Relaxed structures from a DFT study of the aqueous cleavage of the Si-O bond of Si(OSiH3)(OH)2-OSiH3 (a cluster model of SiO2) by HF; no further explicit waters

They can include metastable forms and fragments. Learned potentials proposed many of the starting structures.

The reactants' complex (1 F, 9 H, 4 O and 3 Si atoms, singlet), relaxed in B3LYP-D4 in a continuum of water:
17
pbc="F F F"
O 0.623 -1.856 -0.392
Si 0.983 -0.242 -0.392
O 2.361 0.055 -1.203
O 1.233 0.283 1.11
Si 0.753 1.181 2.411
O -0.296 0.456 -1.078
Si -1.891 0.877 -1.144
F -1.555 -2.856 -1.148
H 1.258 -2.503 -0.047
H 2.443 -0.235 -2.125
H -0.512 1.879 2.081
H 0.549 0.272 3.561
H 1.814 2.165 2.721
H -1.985 2.354 -1.132
H -2.604 0.314 0.026
H -2.467 0.342 -2.398
H -0.706 -2.486 -0.851

The products' complex (1 F, 9 H, 4 O and 3 Si atoms, singlet), relaxed in B3LYP-D4 in a continuum of water:
17
pbc="F F F"
O 1.309 1.697 0.12
Si 1.457 0.408 1.078
O 3.047 0.114 1.212
O 0.587 -0.85 0.567
Si 0.386 -2.156 -0.425
O -1.034 1.635 -1.197
Si -2.354 0.945 -0.437
F 0.881 0.745 2.544
H 0.481 1.763 -0.421
H 3.371 -0.54 1.85
H 0.089 -1.686 -1.797
H -0.746 -2.95 0.101
H 1.626 -2.966 -0.425
H -3.603 1.626 -0.853
H -2.447 -0.499 -0.759
H -2.098 1.145 1.004
H -0.95 1.569 -2.162

An intermediate (1 F, 9 H, 4 O and 3 Si atoms, singlet), relaxed in B3LYP-D4 in a continuum of water:
17
pbc="F F F"
O 2.183 -0.888 0.44
Si 0.692 -0.288 0.073
O 1.704 0.357 -1.598
O 0.381 1.294 0.365
Si -0.466 2.18 1.471
O -0.263 -1.031 -1.029
Si -1.644 -1.935 -1.027
F -0.086 -0.892 1.437
H 2.231 -1.339 1.297
H 1.139 0.803 -2.253
H -0.366 3.599 1.061
H 0.114 2.013 2.826
H -1.889 1.764 1.489
H -1.415 -3.23 -0.343
H -2.007 -2.178 -2.442
H -2.741 -1.204 -0.35
H 2.433 0.975 -1.418

An intermediate (1 F, 9 H, 4 O and 3 Si atoms, singlet), relaxed in B3LYP-D4 in a continuum of water:
17
pbc="F F F"
O -2.064 -0.465 1.014
Si -1.09 -0.372 -0.318
O -1.653 0.374 -1.681
O 0.536 -0.53 -0.11
Si 1.692 -1.701 -0.251
O -0.704 1.483 0.312
Si 0.834 2.033 0.803
F -1.351 -1.946 -0.849
H -2.533 -1.308 1.105
H -1.451 2.105 0.348
H 2.977 -1.081 0.145
H 1.776 -2.18 -1.651
H 1.387 -2.839 0.648
H 1.305 1.235 1.949
H 1.769 1.992 -0.335
H 0.586 3.433 1.215
H -2.015 -0.233 -2.344
